Relaxed surfaces of Nb4Na12O17 (P1)

Miller indices refer to the conventional cell with roughly a = 9.2 Å, b = 9.1 Å, c = 5.9 Å, alpha = 65.9°, beta = 114.4°, gamma = 90.1°. A slab's termination, or an adsorbate's site, needn't be the most stable one. Unless it was free, the lattice is the bulk crystal's, which may come from another functional.

A (100) slab (24 Na, 8 Nb and 34 O atoms), relaxed in r2SCAN with the first 29 atoms held:
66
Lattice="5.8497 0 0 -2.1403 8.3269 0 0 0 30.5341" pbc="T T F"
Na 1.537 5.353 11.83
O 2.913 7.501 11.812
O 0.732 2.979 11.86
Nb -0.078 1.298 11.961
O 1.465 0.32 12.754
O 3.643 4.862 12.852
Na 2.743 2.535 12.973
Nb -1.4 6.568 12.98
O 4.773 1.541 13.537
O 0.288 6.029 13.655
Na 1.562 7.912 13.89
Na -0.489 3.771 13.963
O 3.661 7.024 14.639
Na 2.407 5.091 14.774
O 1.318 3.008 14.863
Na 1.022 0.741 14.954
O 2.578 2.936 15.58
Na 4.325 1.805 16.014
Na -0.237 6.158 15.976
O 0.778 8.311 16.324
O -0.629 3.896 16.373
Na 2.77 7.312 16.946
Nb 1.07 3.379 16.968
O 1.8 5.113 17.011
O 0.475 1.299 17.117
Nb 2.022 0.298 17.945
Na 3.886 4.523 18
O -1.063 6.996 18.02
O 2.673 2.361 18.204
O -0.062 1.213 7.203
Na 1.952 0.347 7.624
Na 3.852 4.438 7.795
O 3.204 2.199 8.104
O -1.215 6.648 8.225
Nb 4.856 1.638 8.715
O -0.228 3.398 8.917
Na 0.684 5.725 8.933
O 2.065 7.935 9.022
Nb 3.634 6.944 9.735
Na 1.848 2.861 9.776
O 2.737 5.272 9.793
O 0.594 0.688 10
O 4.182 1.831 10.829
Na 4.607 4.104 10.872
Na 0.673 8.294 10.857
O -0.67 6.375 10.957
O 0.417 3.52 18.878
Na 4.904 1.638 19.054
Na 0.807 5.802 19.066
O 1.395 8.067 19.1
O 1.252 0.871 19.958
O 2.803 4.665 20.034
Na 3.595 7.046 20.008
Nb 1.991 2.971 20.123
O 3.494 2.02 20.979
O -0.168 6.532 21.096
Nb 0.613 8.248 21.23
Na -1.09 4.263 21.281
O 0.936 3.254 21.637
O 2.317 7.723 21.842
Na -0.164 1.306 21.922
Na 1.708 5.432 22.103
O 1.85 0.447 22.759
Na -1.606 6.849 23.035
Na 2.592 2.608 23.178
O 3.548 4.685 23.2

A (001) slab (36 Na, 12 Nb and 51 O atoms), relaxed in r2SCAN with the first 33 atoms held:
99
Lattice="9.1157 0 0 -0.002 9.1551 0 0 0 28.2158" pbc="T T F"
O 8.004 1.039 12.179
Na 5.626 1.22 12.504
O 3.35 0.672 12.643
Na 1.127 1.07 12.639
Na 7.894 7.927 12.619
O 8.339 5.669 12.696
O 3.245 5.854 12.739
Na 7.909 3.351 12.75
Nb 1.095 5.512 12.84
O 5.397 7.85 12.838
Nb 3.533 7.965 12.834
Na 5.713 5.569 12.85
O 1.173 3.638 12.954
O 1.3 7.738 12.953
Na 3.408 3.116 13.299
O 5.683 3.451 13.432
O 5.664 1.138 14.66
Na 8.01 0.993 14.751
O 1.203 5.796 14.82
O 3.267 7.857 14.805
O 1.171 0.71 15.011
O 8.302 7.881 14.975
Na 8.015 5.564 15.133
Na 5.81 7.932 15.141
Nb 1.073 7.976 15.071
Na 1.071 3.189 15.221
Na 3.492 5.545 15.223
Na 3.473 0.925 15.283
Nb 5.902 3.187 15.274
O 7.784 3.243 15.258
O 3.76 3.184 15.611
O 5.762 5.227 15.574
O 6.111 1.246 16.037
Na 3.496 3.186 7.423
Na 3.037 7.924 7.488
O 0.691 8.473 7.5
O 0.979 2.891 7.574
O 5.652 3.419 7.567
Na 7.822 3.456 7.601
O 6.286 8.031 7.633
Na 5.735 1.181 7.687
Na 5.572 5.645 7.816
O 2.947 0.912 8.02
Nb 1.118 1.17 8.209
O 8.254 6.06 8.157
Nb 8.014 7.889 8.216
Na 1.202 5.156 8.298
O 8.089 0.991 8.35
O 3.253 6.072 8.581
O 3.15 3.712 9.651
Na 5.541 3.426 9.802
O 0.981 1.132 10.107
O 7.956 8.114 10.105
O 5.899 1.119 10.223
Na 3.485 1.127 10.334
Nb 7.745 1.316 10.324
O 7.926 3.156 10.302
Na 5.592 7.948 10.31
Na 7.857 5.527 10.416
Nb 3.472 5.657 10.41
O 5.346 5.649 10.461
Na 1.13 7.917 10.61
Na 1.156 3.339 10.662
O 1.361 5.61 10.831
O 3.362 7.666 10.823
O 3.522 3.617 11.069
O 1.299 7.736 16.912
Na 1.106 5.521 17.386
O 5.746 7.384 17.373
Na 3.49 7.896 17.39
O 1.641 3.234 17.466
O 5.563 3.506 17.487
Na 8.153 7.843 17.521
Nb 3.485 2.988 17.594
Na 8.142 3.054 17.649
O 7.848 5.432 17.638
O 3.525 5.51 17.639
Nb 6.009 5.558 17.59
Na 1.208 0.796 17.681
O 3.57 1.149 17.735
Na 5.832 0.497 18.028
O 8.112 0.853 18.073
O 3.615 3.482 19.522
O 5.561 5.439 19.52
Nb 3.444 5.593 19.503
O 8.163 7.727 19.838
Nb 8.169 0.926 19.942
O 1.647 5.417 19.931
Na 5.886 3.093 20.001
Na 8.305 5.313 19.996
O 3.608 7.385 19.971
Na 3.497 0.685 20.093
O 1.031 0.824 20.079
O 8.176 2.846 20.089
Na 1.326 3.084 20.054
O 6.208 0.829 20.193
Na 5.97 7.722 20.47
Na 1.226 7.754 20.523
O 8.186 8.344 21.201

A (110) slab (24 Na, 8 Nb and 34 O atoms), relaxed in r2SCAN with the first 25 atoms held:
66
Lattice="5.8497 0 0 1.6338 10.533 0 0 0 27.984" pbc="T T F"
O 4.192 1.27 12.174
O 5.574 3.762 12.204
O 1.585 6.807 12.19
O 3.099 9.294 12.259
Na 1.81 2.622 12.371
Na 3.537 5.224 12.361
Na 5.336 7.949 12.406
Nb 7.405 10.526 12.517
O 6.407 9.457 13.7
O 0.732 1.132 13.757
Na 6.545 5.2 13.869
Na 4.61 2.63 14.006
Na 2.656 7.853 13.974
Na 4.377 10.522 14.115
O 2.712 4.167 14.302
O 4.552 6.313 14.251
Nb 3.656 5.253 15.518
Na 5.959 7.702 15.467
Na 1.537 2.654 15.579
Na 5.361 0.001 15.699
O 2.952 9.354 15.674
O 3.643 1.551 15.844
O 5.196 4.005 15.8
O 2.109 6.527 15.772
O 4.212 8.753 16.072
Na 5.338 2.592 7.621
Na 4.332 10.239 7.631
O 0.915 0.96 7.855
O 6.343 9.458 7.902
Nb 7.383 10.427 9.032
O 4.972 4.137 9.192
Na 5.38 7.892 9.172
O 4.273 1.321 9.277
Na 2.101 2.157 9.357
Na 3.018 5.156 9.388
O 1.539 6.824 9.437
O 3.121 9.262 9.387
O 6.291 3.571 9.472
Na 6.103 5.51 10.744
O 0.587 1.15 10.844
Nb 4.848 2.69 10.823
O 4.071 6.887 10.767
Nb 2.389 7.785 10.759
O 6.672 9.318 10.778
Na 4.514 10.439 10.843
O 3.122 3.451 10.879
Na 6.59 5.204 17.21
Na 2.414 0.192 17.273
O 0.325 1.634 17.282
Nb 4.474 2.505 17.272
O 2.912 4.022 17.253
O 4.276 6.362 17.263
Nb 2.695 7.945 17.286
O 6.834 8.749 17.307
O 3.691 1.494 18.605
Na 5.475 7.741 18.641
O 5.197 3.99 18.684
O 2.05 6.563 18.679
O 3.372 9.024 18.685
Na 7.126 10.503 18.689
Na 1.663 2.668 18.837
Nb 3.649 5.159 18.981
O 2.561 4.243 20.124
O 4.579 6.324 20.145
Na 6.453 5.161 20.262
Na 2.974 7.766 20.441

A (40-1) slab (60 Na, 20 Nb and 85 O atoms), relaxed in r2SCAN with the first 94 atoms held:
165
Lattice="9.1157 0 0 0.4038 19.0808 0 0 0 28.2615" pbc="T T F"
O 8.494 12.946 11.724
O 5.935 14.631 11.699
O 0.868 0.108 11.778
O 7.942 2.19 11.782
Na 8.009 9.415 11.84
Nb 1.077 7.213 11.885
Na 5.814 7.285 11.926
O 8.046 11.573 11.867
O 1.33 15.114 11.873
O 5.962 0.07 11.963
Na 5.639 2.509 12.006
Na 1.115 2.599 12.022
Na 7.897 4.764 11.996
Nb 3.536 4.978 11.952
O 3.271 6.951 12.01
O 8.306 7.121 11.982
O 1.271 9.094 12.029
Na 3.51 9.554 11.986
Na 1.277 11.668 12.01
Na 3.556 14.436 11.992
O 3.431 16.945 12.035
Na 3.337 0.226 12.06
Nb 7.835 0.218 12.116
O 5.401 4.985 12.068
Na 5.856 12.201 12.063
Na 5.834 16.91 12.09
Nb 1.549 16.962 12.09
O 8.523 17.299 12.085
O 1.304 5.102 12.176
Na 8.171 14.99 12.212
O 3.386 2.958 12.331
O 3.553 11.934 12.285
O 5.732 9.568 12.384
O 7.912 0.379 13.987
O 1.758 17.775 14.012
O 3.248 4.937 14.066
O 1.207 7.019 14.07
Na 1.273 14.244 14.128
O 3.306 0.862 14.162
Nb 5.917 9.806 14.24
Nb 3.457 12.042 14.173
Na 8.195 12.114 14.214
O 1.311 16.402 14.155
Na 5.532 0.184 14.28
O 5.407 2.693 14.323
O 8.343 4.899 14.251
Na 5.717 5.055 14.348
Na 8.019 7.338 14.294
Na 3.496 7.428 14.31
Na 1.162 9.593 14.284
O 5.651 11.78 14.298
O 1.571 11.949 14.27
O 3.651 13.923 14.317
Na 5.89 14.383 14.274
Na 3.657 16.496 14.298
Nb 3.526 2.71 14.378
Na 7.811 2.658 14.378
O 1.384 3.048 14.373
Nb 1.099 5.047 14.404
O 7.782 9.814 14.356
Na 8.236 17.03 14.351
Na 1.032 0.738 14.5
O 3.684 9.931 14.464
O 5.766 7.787 14.619
O 5.933 16.763 14.573
O 8.112 14.397 14.672
O 3.735 3.523 16.3
O 1.177 5.208 16.275
O 3.288 2.15 16.443
O 5.687 5.691 16.45
O 5.629 9.766 16.354
O 3.587 11.847 16.358
Na 3.654 19.073 16.416
O 1.607 9.728 16.539
Nb 8.297 14.635 16.528
Na 1.459 16.942 16.502
Nb 5.837 16.871 16.461
Na 7.867 0.131 16.562
Na 5.634 2.244 16.586
Na 1.097 2.778 16.639
Na 7.913 5.013 16.568
O 7.788 7.522 16.611
Na 8.097 9.884 16.636
Na 1.284 12.167 16.582
Na 5.876 12.256 16.598
Na 3.542 14.422 16.572
O 1.046 14.643 16.644
O 8.032 16.609 16.586
O 3.951 16.778 16.558
O 6.032 18.752 16.605
Na 1.075 7.487 16.666
Nb 5.906 7.539 16.666
O 3.764 7.876 16.661
Nb 3.48 9.876 16.692
Na 8.967 0.961 6.579
O 7.828 2.327 7.702
O 1.296 18.78 7.9
O 8.139 10.461 9.249
O 7.958 14.105 9.224
Na 5.968 10.145 9.259
Nb 7.75 2.399 9.495
Na 3.301 7.025 9.547
Na 1.14 9.589 9.546
O 4.113 14.397 9.52
O 6.143 16.37 9.511
Na 8.328 17.089 9.518
Nb 1.166 0.177 9.622
Na 5.63 4.564 9.63
Na 8.046 6.668 9.613
Na 1.291 14.638 9.649
Na 3.713 16.848 9.612
Na 5.539 0.041 9.671
O 0.905 2.137 9.677
O 5.865 2.34 9.726
Na 3.449 2.408 9.715
Na 1.081 4.523 9.727
O 5.201 8.106 9.676
O 4.069 9.1 9.667
O 1.061 12.203 9.713
O 3.052 0.18 9.776
O 7.92 4.342 9.762
Na 3.595 12.205 9.769
Nb 8.282 12.229 9.845
O 6.156 12.426 9.805
Nb 5.949 14.532 9.849
O 8 0.323 9.919
O 1.108 7.086 10.012
O 3.364 4.727 10.103
O 1.426 17.182 10.111
Na 3.408 5.599 16.402
O 6.146 14.692 16.723
O 0.998 0.17 16.812
O 7.912 2.545 16.786
O 8.188 12.438 16.795
Na 5.695 4.587 18.532
Nb 7.918 2.521 18.638
O 3.539 10.095 18.587
O 8.074 14.465 18.637
O 5.961 16.647 18.589
Nb 0.997 0.106 18.652
O 5.598 6.82 18.741
O 6.057 8.215 18.697
Nb 8.202 12.389 18.695
Na 3.244 2.317 18.843
Na 5.626 0.058 18.946
O 0.785 2.184 18.945
O 6.007 2.354 18.892
O 8.116 10.537 18.918
O 3.961 14.55 18.891
O 2.84 0.194 19.037
O 8.079 0.421 18.966
O 7.935 4.38 18.957
Na 1.247 10.258 19.008
Na 3.441 12.406 18.978
O 6.23 12.621 18.989
Na 1.392 14.843 19.003
Na 3.63 16.961 18.965
Na 8.173 16.97 19.032
O 1.271 17.319 18.95
Na 7.831 6.64 19.105
Na 3.808 7.973 19.145
Na 5.857 10.37 19.073
O 0.936 12.506 19.087
Nb 5.838 14.726 19.094
O 6.134 14.922 20.8

A (100) slab (48 Na, 16 Nb and 68 O atoms), relaxed in r2SCAN with the first 66 atoms held:
132
Lattice="8.5976 0 0 2.9125 11.3311 0 0 0 31.1604" pbc="T T F"
O 7.996 0.977 11.812
Na 6.258 2.844 11.83
O 9.452 6.642 11.812
Na 7.714 8.51 11.83
O 4.159 4.215 11.86
O 5.615 9.881 11.86
Nb 2.733 5.418 11.961
Nb 4.189 11.084 11.961
O 1.402 4.167 12.754
O 2.858 9.832 12.754
O 5.258 0.927 12.852
O 6.714 6.592 12.852
Na 3.229 2.378 12.973
Nb 8.166 5.387 12.98
Na 4.685 8.043 12.973
Nb 9.622 11.052 12.98
O 1.76 0.659 13.537
O 3.216 6.324 13.537
O 7.223 3.886 13.655
O 8.68 9.551 13.655
Na 8.73 2.183 13.89
Na 10.187 7.849 13.89
Na 5.23 5.2 13.963
Na 6.687 10.866 13.963
O 7.348 0.371 14.639
O 8.804 6.037 14.639
Na 5.788 2.067 14.774
Na 7.244 7.733 14.774
O 4.041 3.64 14.863
O 5.497 9.306 14.863
Na 1.92 4.491 14.954
Na 3.376 10.157 14.954
O 3.658 2.438 15.58
O 5.114 8.103 15.58
Na 2.127 1.028 16.014
Na 7.479 4.362 15.976
Na 3.584 6.693 16.014
Na 8.936 10.028 15.976
O 9.312 2.843 16.324
O 10.768 8.508 16.324
O 5.386 5.305 16.373
O 6.842 10.971 16.373
Na 7.849 1.162 16.946
Na 9.305 6.828 16.946
O 5.961 2.649 17.011
Nb 4.462 3.788 16.968
O 7.417 8.315 17.011
Nb 5.918 9.453 16.968
O 2.596 4.882 17.117
O 4.052 10.548 17.117
Nb 1.242 3.633 17.945
Nb 2.698 9.298 17.945
Na 4.87 0.776 18
O 8.497 4.953 18.02
Na 6.326 6.442 18
O 9.953 10.618 18.02
O 3.077 2.489 18.204
O 4.534 8.154 18.204
O 4.758 4.386 18.925
O 6.214 10.051 18.925
Na 1.807 0.49 19.05
Na 6.862 3.413 19.026
Na 3.263 6.155 19.05
Na 8.319 9.078 19.026
O 8.905 2.283 19.091
O 10.361 7.948 19.091
O 2.635 5.51 7.177
Na 1.318 3.833 7.634
Na 4.8 0.83 7.77
Na 6.255 6.51 7.826
Na 2.551 9.052 7.759
O 2.777 2.046 8.056
O 4.249 7.699 8.095
O 8.188 5.225 8.229
O 9.704 10.816 8.185
Nb 3.334 6.172 8.686
O 6.103 10.752 8.767
O 8.695 1.615 8.903
O 4.851 5.036 8.894
Na 8.333 9.174 8.914
Na 6.773 3.685 8.954
O 10.04 7.42 9.031
Nb 1.935 0.775 9.053
Nb 7.286 0.382 9.717
O 5.923 1.678 9.74
Nb 8.751 6.122 9.738
Na 3.803 3.272 9.772
O 7.326 7.401 9.81
Na 5.218 8.79 9.765
O 1.967 4.906 9.962
O 3.514 10.649 9.99
O 2.329 1.299 10.836
Na 4.347 0.137 10.882
Na 9.279 3.058 10.874
Na 5.727 5.863 10.877
O 3.634 6.823 10.856
Na 10.762 8.524 10.914
O 9.281 10.387 10.906
O 7.778 4.735 10.952
Na 7.36 0.423 20.009
O 5.258 1.769 20.034
O 1.963 4.224 19.953
Na 8.849 6.076 19.994
O 3.432 9.884 19.958
Nb 3.817 2.968 20.126
O 6.715 7.431 20.066
Nb 5.281 8.654 20.124
O 2.509 1.756 20.973
Na 5.768 5.54 21.02
O 3.979 7.423 20.978
O 7.795 4.197 21.083
O 9.266 9.852 21.066
Nb 9.262 3 21.214
Nb 10.725 8.663 21.212
Na 7.276 11.315 21.277
O 4.336 3.914 21.649
O 5.803 9.569 21.672
O 8.331 1.486 21.836
O 9.769 7.151 21.838
Na 2.74 5.479 21.927
Na 4.192 11.152 21.92
Na 7.765 8.388 22.047
Na 6.258 2.637 22.123
O 1.394 3.746 22.747
O 2.848 9.41 22.747
Na 8.477 5.478 23.014
Na 9.91 11.168 23.032
O 5.077 1.029 23.197
Na 3.309 2.472 23.182
Na 4.716 8.182 23.186
O 6.115 6.178 23.301
O 6.873 7.151 23.816
